Relaxed surfaces of ScCu5Ga7 (Imm2)

Miller indices refer to the conventional cell with roughly a = 5.2 Å, b = 8.8 Å, c = 8.5 Å. A slab's termination, or an adsorbate's site, needn't be the most stable one. Unless it was free, the lattice is the bulk crystal's, which may come from another functional.

A (001) slab with CO2H added as an adsorbate (1 C, 10 Cu, 14 Ga, 1 H, 2 O and 2 Sc atoms), relaxed in RPBE with the first 13 atoms held:
30
Lattice="5.2467 0 0 0 8.9178 0 0 0 22.2066" pbc="T T F"
Ga 2.623 1.426 6.001
Ga 2.623 7.491 6.001
Ga 0 2.812 6.168
Ga 0 6.106 6.168
Sc 2.623 4.459 6.419
Ga 0 0 7.287
Cu 0 4.459 8.316
Cu 1.323 2.21 8.427
Cu 3.923 2.21 8.427
Cu 1.323 6.707 8.427
Cu 3.923 6.707 8.427
Ga 2.623 0 8.553
Ga 2.623 4.459 9.207
Ga 0.005 3.109 10.532
Ga 0.005 5.807 10.532
Ga 2.621 1.823 10.635
Ga 2.621 7.094 10.635
Sc 5.241 -0.001 10.761
Cu 2.629 8.917 12.432
Ga 2.628 4.458 12.523
Cu 1.259 2.216 12.696
Cu 3.997 2.217 12.68
Cu 1.259 6.7 12.696
Cu 3.997 6.699 12.68
Ga 0.004 4.458 13.237
Ga 0.034 8.917 13.578
C 4.891 8.914 15.613
O 3.711 8.913 15.942
H 1.502 8.913 16.174
O 0.604 8.912 16.568

A (001) slab with C added as an adsorbate (1 C, 10 Cu, 14 Ga and 2 Sc atoms), relaxed in RPBE with the first 13 atoms held:
27
Lattice="5.2467 0 0 0 8.9178 0 0 0 22.2066" pbc="T T F"
Ga 0 0 6.307
Ga 0 4.459 6.545
Cu 1.261 2.215 7.006
Cu 3.986 2.215 7.006
Cu 1.261 6.703 7.006
Cu 3.986 6.703 7.006
Cu 2.623 0 7.084
Ga 2.623 4.459 7.478
Ga 2.623 1.65 9.066
Ga 2.623 7.267 9.066
Sc 0 0 9.163
Ga 0 3.017 9.207
Ga 0 5.901 9.207
Ga 2.648 4.459 10.241
Ga 2.629 0 11.222
Cu 1.322 2.206 11.281
Cu 3.911 2.224 11.276
Cu 1.322 6.712 11.281
Cu 3.911 6.694 11.276
Cu 0.014 4.459 11.476
Ga 5.237 0 12.17
Sc 2.52 4.459 13.161
C 0.274 4.459 13.504
Ga 5.212 2.491 13.685
Ga 5.212 6.427 13.685
Ga 2.619 1.356 13.755
Ga 2.619 7.561 13.755

A (001) slab with C added as an adsorbate (1 C, 10 Cu, 14 Ga and 2 Sc atoms), relaxed in RPBE with the first 13 atoms held:
27
Lattice="5.2467 0 0 0 8.9178 0 0 0 22.2066" pbc="T T F"
Ga 0 0 6.307
Ga 0 4.459 6.545
Cu 1.261 2.215 7.006
Cu 3.986 2.215 7.006
Cu 1.261 6.703 7.006
Cu 3.986 6.703 7.006
Cu 2.623 0 7.084
Ga 2.623 4.459 7.478
Ga 2.623 1.65 9.066
Ga 2.623 7.267 9.066
Sc 0 0 9.163
Ga 0 3.017 9.207
Ga 0 5.901 9.207
Ga 2.623 4.459 10.239
Ga 2.623 0 11.222
Cu 1.332 2.218 11.291
Cu 3.914 2.218 11.291
Cu 1.332 6.7 11.291
Cu 3.914 6.7 11.291
Cu 0 4.459 11.45
Ga 0 0 12.161
Sc 2.623 4.459 13.162
C 0 4.459 13.467
Ga 0 2.482 13.713
Ga 0 6.436 13.713
Ga 2.623 1.36 13.761
Ga 2.623 7.558 13.761

A (001) slab (15 Cu, 21 Ga and 3 Sc atoms), relaxed in r2SCAN with the first 13 atoms held:
39
Lattice="5.1268 0 0 0 8.6663 0 0 0 26.3238" pbc="T T F"
Ga 2.563 1.619 11.648
Ga 2.563 7.047 11.648
Sc 0 0 11.735
Ga 0 2.936 11.783
Ga 0 5.731 11.783
Ga 2.563 4.333 13.039
Ga 2.563 0 13.689
Cu 1.293 2.147 13.806
Cu 3.833 2.147 13.806
Cu 1.293 6.519 13.806
Cu 3.833 6.519 13.806
Cu 0 4.333 13.912
Ga 0 0 14.676
Ga 0 2.387 7.24
Ga 0 6.279 7.24
Ga 2.563 1.296 7.434
Ga 2.563 7.371 7.434
Sc 2.563 4.333 7.682
Ga 0 0 8.8
Ga 0 4.333 9.185
Cu 1.267 2.186 9.607
Cu 3.86 2.186 9.607
Cu 1.267 6.481 9.607
Cu 3.86 6.481 9.607
Cu 2.563 0 9.777
Ga 2.563 4.333 10.489
Sc 2.563 4.333 15.747
Ga 0 2.71 15.919
Ga 0 5.956 15.919
Ga 2.563 1.4 15.998
Ga 2.563 7.266 15.998
Cu 2.563 0 18.037
Cu 1.297 2.241 18.011
Cu 3.83 2.241 18.011
Cu 1.297 6.426 18.011
Cu 3.83 6.426 18.011
Ga 0 0 18.196
Ga 0 4.333 18.437
Ga 2.563 4.333 18.735

A (001) slab (15 Cu, 21 Ga and 3 Sc atoms), relaxed in r2SCAN with the first 13 atoms held:
39
Lattice="5.1268 0 0 0 8.6663 0 0 0 26.2371" pbc="T T F"
Ga 2.563 4.333 11.648
Ga 2.563 0 12.298
Cu 1.293 2.147 12.415
Cu 3.833 2.147 12.415
Cu 1.293 6.519 12.415
Cu 3.833 6.519 12.415
Cu 0 4.333 12.521
Ga 0 0 13.285
Ga 0 2.714 14.454
Sc 2.563 4.333 14.541
Ga 0 5.952 14.454
Ga 2.563 1.398 14.59
Ga 2.563 7.269 14.59
Ga 0 0 7.633
Ga 0 4.333 7.886
Ga 2.563 4.333 7.935
Cu 1.248 2.149 8.193
Cu 3.879 2.149 8.193
Cu 1.248 6.517 8.193
Cu 3.879 6.517 8.193
Cu 2.563 0 8.469
Ga 2.563 1.813 10.231
Ga 2.563 6.853 10.231
Ga 0 3.003 10.334
Ga 0 5.663 10.334
Sc 0 0 10.481
Ga 0 0 15.815
Ga 0 4.333 16.527
Cu 1.276 2.193 16.621
Cu 3.851 2.193 16.621
Cu 1.276 6.473 16.621
Cu 3.851 6.473 16.621
Cu 2.563 0 16.808
Ga 2.563 4.333 17.649
Sc 0 0 18.554
Ga 2.563 1.717 18.808
Ga 2.563 6.949 18.808
Ga 0 2.98 18.981
Ga 0 5.686 18.981

A (010) slab (15 Cu, 21 Ga and 3 Sc atoms), relaxed in r2SCAN with the first 13 atoms held:
39
Lattice="5.1268 0 0 0 8.395 0 0 0 26.5018" pbc="T T F"
Ga 2.563 1.263 11.783
Ga 0 2.25 11.783
Sc 2.563 4.204 11.783
Cu 0 6.225 11.783
Ga 2.563 7.098 11.783
Ga 0 8.353 13.181
Ga 0 4.291 13.402
Cu 1.27 2.132 13.93
Cu 3.857 2.132 13.93
Cu 1.293 6.33 13.969
Cu 3.833 6.33 13.969
Ga 2.563 0.094 14.497
Ga 2.563 4.156 14.719
Ga 2.563 6.586 7.193
Ga 0 5.449 7.335
Ga 0 2.871 7.373
Cu 2.563 2.035 7.54
Sc 0 8.372 7.65
Ga 2.563 4.232 8.68
Ga 2.563 0.063 9.029
Cu 1.307 6.327 9.598
Cu 3.819 6.327 9.598
Cu 1.28 2.149 9.667
Cu 3.847 2.149 9.667
Ga 0 4.288 10.03
Ga 0 8.345 10.442
Sc 0 0.043 15.987
Cu 2.563 2.018 16.113
Ga 0 2.922 16.07
Ga 0 5.491 16.079
Ga 2.563 6.429 16.157
Ga 2.563 0.122 17.951
Cu 1.241 2.152 18.229
Cu 3.886 2.152 18.229
Cu 1.246 6.424 18.239
Cu 3.881 6.424 18.239
Ga 2.563 4.255 18.477
Ga 0 4.284 18.569
Ga 0 0.091 18.958

A (110) slab (15 Cu, 21 Ga and 3 Sc atoms), relaxed in r2SCAN with the first 13 atoms held:
39
Lattice="6.5549 0 0 -1.1789 6.448 0 0 0 26.7756" pbc="T T F"
Ga 2.417 3.328 11.862
Ga 6.517 0.086 11.975
Cu 2.249 0.95 12.687
Cu 0.231 2.496 12.687
Ga 4.794 4.003 12.687
Cu 2.954 5.691 12.687
Ga 0.631 4.993 13.398
Ga 4.558 1.543 13.511
Cu 3.121 0.086 14.913
Ga 0.688 1.115 14.893
Sc 2.541 3.338 14.893
Cu 5.792 3.324 14.873
Ga 4.424 5.597 14.893
Ga 4.423 1.613 7.561
Ga 0.291 2.402 7.821
Ga 0.696 4.971 7.978
Cu 2.205 0.917 8.305
Cu 5 3.964 8.41
Cu 2.955 5.773 8.424
Ga 6.42 0.021 8.903
Ga 2.689 3.294 8.854
Cu 1.168 1.688 10.429
Ga -0.107 3.883 10.472
Cu 3.963 4.882 10.525
Sc 4.537 1.675 10.62
Ga 1.469 5.929 10.567
Ga 0.352 5.077 16.192
Ga 4.508 1.759 16.519
Cu 4.798 4.19 17.047
Cu 2.109 0.923 17.064
Cu 0.322 2.676 17.052
Ga 2.76 5.643 17.122
Ga 6.237 0.322 18.088
Ga 2.71 3.134 18.151
Sc 0.564 4.974 19.014
Cu 1.145 1.768 19.289
Cu 3.86 4.996 19.252
Ga 5.274 2.782 19.362
Ga 3.544 0.733 19.528

A (101) slab (15 Cu, 21 Ga and 3 Sc atoms), relaxed in r2SCAN with the first 15 atoms held:
39
Lattice="6.5549 0 0 0.826 6.5026 0 0 0 27.6874" pbc="T T F"
Ga 1.514 1.334 11.487
Ga 5.62 4.952 11.825
Ga 5.338 0.791 13.02
Sc 3.367 2.966 12.995
Cu 6.618 2.97 12.971
Ga 1.457 5.196 13.02
Cu 3.78 6.191 12.971
Cu 1.07 0.943 14.129
Ga 5.25 4.626 14.528
Ga 3.379 0.819 15.137
Ga 1.238 3.249 15.137
Cu 5.607 2.078 15.178
Cu 2.768 5.3 15.178
Ga 6.89 6.07 15.862
Ga 3.615 3.185 16.201
Ga 0.054 0.047 7.491
Ga 2.578 0.436 8.479
Ga 0.757 2.503 8.479
Cu 4.912 1.343 8.606
Cu 1.951 4.704 8.606
Sc 5.43 4.784 8.791
Cu 3.058 2.694 9.722
Ga 7.27 6.405 10.188
Ga 5.395 2.561 10.698
Ga 3.221 5.03 10.698
Cu 3.905 0.577 10.83
Cu 1.065 3.801 10.83
Cu 4.658 1.237 17.321
Cu 1.814 4.465 17.321
Sc 1.362 1.2 17.438
Ga 6.02 3.492 17.353
Ga 4.222 5.532 17.353
Cu 6.691 5.895 18.595
Ga 3.145 2.771 19.184
Cu 3.641 0.367 19.444
Cu 0.823 3.565 19.444
Ga 5.754 1.754 19.6
Ga 2.465 5.487 19.6
Ga 5.063 4.461 19.919
